Relaxed surfaces of Sc6CP2 (P21/c)

Miller indices refer to the conventional cell with roughly a = 5.7 Å, b = 6.8 Å, c = 10.0 Å, beta = 123.1°. A slab's termination, or an adsorbate's site, needn't be the most stable one. Unless it was free, the lattice is the bulk crystal's, which may come from another functional.

A (10-2) slab (6 C, 12 P and 36 Sc atoms), relaxed in PBEsol:
54
Lattice="6.8369 0 0 0 10.1836 0 0 0 27.639" pbc="T T F"
Sc 3.231 3.529 7.668
Sc 0.188 8.621 7.668
Sc 4.425 0.454 7.857
Sc 5.83 5.546 7.857
P 0.805 3.888 8.513
P 2.613 8.98 8.513
Sc 1.37 1.162 8.718
Sc 2.049 6.254 8.718
C 3.432 1.944 9.109
C 6.823 7.035 9.109
Sc 5.521 2.716 9.626
Sc 4.734 7.808 9.626
P 4.194 5.063 9.887
P 6.062 10.155 9.887
Sc 2.311 3.325 10.544
Sc 1.107 8.417 10.544
Sc 3.626 0.506 10.861
Sc 6.63 5.598 10.861
Sc 0.228 1.346 12.052
Sc 3.19 6.437 12.052
Sc 4.564 3.653 12.551
Sc 5.691 8.745 12.551
P 2.641 1.906 12.96
P 0.778 6.997 12.96
Sc 1.345 4.264 13.397
Sc 2.074 9.356 13.397
C 0 0 13.82
C 3.418 5.092 13.82
Sc 4.763 0.828 14.242
Sc 5.492 5.92 14.242
P 6.059 3.186 14.679
P 4.196 8.278 14.679
Sc 1.145 1.439 15.088
Sc 2.273 6.53 15.088
Sc 3.647 3.746 15.587
Sc 6.609 8.838 15.587
Sc 0.207 4.586 16.778
Sc 3.211 9.678 16.778
Sc 5.73 1.767 17.095
Sc 4.525 6.858 17.095
P 0.775 0.029 17.752
P 2.643 5.121 17.752
Sc 2.103 2.376 18.013
Sc 1.316 7.467 18.013
C 0.014 3.148 18.53
C 3.405 8.24 18.53
Sc 4.788 3.93 18.921
Sc 5.467 9.021 18.921
P 4.224 1.203 19.126
P 6.031 6.295 19.126
Sc 1.007 4.638 19.782
Sc 2.412 9.729 19.782
Sc 6.649 1.562 19.971
Sc 3.606 6.654 19.971

A (011) slab (4 C, 8 P and 24 Sc atoms), relaxed in PBEsol:
36
Lattice="5.6486 0 0 -0.172 10.7967 0 0 0 24.0882" pbc="T T F"
P 0.191 10.737 7.504
Sc 1.925 8.855 7.665
Sc 0.637 5.781 7.902
Sc 0.743 2.585 8.15
Sc 3.726 4.011 8.231
Sc 3.655 0.734 8.275
P 3.152 6.497 8.599
Sc 4.691 8.67 8.821
C -0.031 4.342 9.353
C 2.809 9.759 9.404
Sc 0.916 10.792 10.044
P 2.533 2.2 10.109
Sc 1.863 4.699 10.544
Sc 2.119 7.953 10.574
Sc 4.82 5.975 10.72
Sc 4.958 2.854 10.896
Sc 3.602 10.732 11.323
P 5.267 8.566 11.367
P 0.381 4.422 12.721
Sc 2.047 2.256 12.765
Sc 0.691 10.134 13.192
Sc 0.829 7.014 13.368
Sc 3.529 5.035 13.514
Sc 3.786 8.29 13.545
Sc 4.732 2.197 14.044
P 3.115 10.788 13.979
C 2.839 3.229 14.684
C 0.031 8.647 14.735
Sc 0.958 4.318 15.268
P 2.497 6.491 15.489
Sc 2.165 1.458 15.814
Sc 1.923 8.977 15.857
Sc 4.905 10.403 15.938
Sc 5.012 7.207 16.186
Sc 3.724 4.133 16.423
P 5.458 2.252 16.585

A (100) slab (6 C, 12 P and 36 Sc atoms), relaxed in PBEsol:
54
Lattice="6.8369 0 0 0 9.9909 0 0 0 27.9652" pbc="T T F"
Sc 4.608 2.544 7.457
Sc 5.648 7.539 7.457
P 6.044 0.336 7.789
P 4.211 5.332 7.789
Sc 1.238 1.911 8.379
Sc 2.181 6.906 8.379
Sc 6.477 4.726 8.835
Sc 3.778 9.721 8.835
C 3.366 1.902 9.067
C 0.052 6.897 9.067
Sc 3.232 4.002 9.896
Sc 0.187 8.997 9.896
Sc 5.497 1.809 10.18
Sc 4.758 6.804 10.18
P 0.802 3.36 10.757
P 2.616 8.355 10.757
Sc 2.267 1.202 11.045
Sc 1.151 6.198 11.045
Sc 5.695 4.448 12.163
Sc 4.561 9.444 12.163
P 4.197 2.273 12.483
P 6.058 7.269 12.483
Sc 2.077 3.857 13.069
Sc 1.341 8.852 13.069
Sc 6.628 1.679 13.36
Sc 3.627 6.674 13.36
C 0 3.798 13.983
C 3.418 8.794 13.983
Sc 3.21 0.923 14.606
Sc 0.209 5.918 14.606
Sc 4.76 3.74 14.896
Sc 5.496 8.735 14.896
P 0.779 0.328 15.482
P 2.64 5.324 15.482
Sc 1.142 3.148 15.802
Sc 2.276 8.144 15.802
Sc 5.686 1.399 16.92
Sc 4.57 6.394 16.92
P 6.035 4.237 17.208
P 4.22 9.232 17.208
Sc 2.079 0.792 17.786
Sc 1.339 5.788 17.786
Sc 3.605 3.595 18.069
Sc 6.65 8.59 18.069
C 6.784 0.7 18.898
C 3.471 5.695 18.898
Sc 0.36 2.871 19.13
Sc 3.059 7.866 19.13
Sc 4.656 0.69 19.587
Sc 5.599 5.686 19.587
P 2.625 2.265 20.177
P 0.793 7.26 20.177
Sc 1.189 0.057 20.509
Sc 2.229 5.053 20.509

A (10-3) slab (8 C, 16 P and 48 Sc atoms), relaxed in PBEsol:
72
Lattice="6.8369 0 0 0 14.1905 0 0 0 28.0286" pbc="T T F"
Sc 4.404 3.001 7.472
Sc 0.162 1.029 7.922
P 4.316 8.064 8.147
Sc 1.383 3.829 8.155
C 3.391 4.736 8.185
Sc 5.392 5.727 8.28
P 2.617 1.507 8.528
Sc 2.324 6.605 8.792
Sc 6.505 9.139 8.755
Sc 5.774 12.407 9.119
Sc 3.262 10.083 9.469
P 6.034 3.186 9.569
Sc 2.036 13.284 9.685
C 6.829 14.184 9.8
Sc 4.719 0.911 10.057
P 0.821 10.955 10.195
Sc 3.664 4.117 10.297
Sc 1.14 1.763 10.683
Sc 4.583 7.599 10.774
Sc 0.235 5.253 11.023
P 4.203 12.642 11.206
Sc 1.349 8.462 11.329
C 3.43 9.394 11.536
Sc 5.495 10.294 11.644
P 2.635 6.112 11.716
Sc 6.641 13.428 11.93
Sc 2.329 11.165 12.291
Sc 5.695 2.786 12.449
Sc 3.191 0.436 12.763
P 6.075 7.877 12.943
Sc 2.082 3.642 13.036
C 0.007 4.57 13.152
Sc 4.782 5.495 13.28
P 0.779 1.271 13.42
Sc 3.642 8.631 13.603
Sc 1.138 6.342 13.877
Sc 4.557 12.167 14.152
Sc 0.224 9.878 14.426
P 4.198 3.048 14.609
Sc 1.363 13.014 14.748
C 3.426 13.939 14.876
Sc 5.5 0.676 14.993
P 2.657 10.632 15.085
Sc 6.609 3.882 15.265
Sc 2.277 1.532 15.58
Sc 5.747 7.344 15.738
Sc 3.222 5.081 16.098
P 6.053 12.396 16.313
Sc 2.077 8.215 16.385
C 0.011 9.114 16.492
Sc 4.767 10.047 16.699
P 0.784 5.867 16.822
Sc 3.654 13.256 17.006
Sc 4.558 2.555 17.345
Sc 1.165 10.91 17.254
Sc 0.246 0.201 17.731
P 4.24 7.554 17.834
Sc 1.3 3.408 17.972
C 3.41 4.324 18.229
Sc 5.455 5.225 18.344
P 2.615 1.133 18.46
Sc 6.681 8.426 18.56
Sc 2.356 6.102 18.909
Sc 5.742 11.903 19.236
Sc 3.087 9.37 19.273
P 6.036 2.811 19.5
Sc 1.973 12.782 19.749
C 6.81 13.772 19.843
Sc 4.802 0.489 19.873
P 0.897 10.445 19.881
Sc 3.58 3.289 20.107
Sc 0.985 1.318 20.556
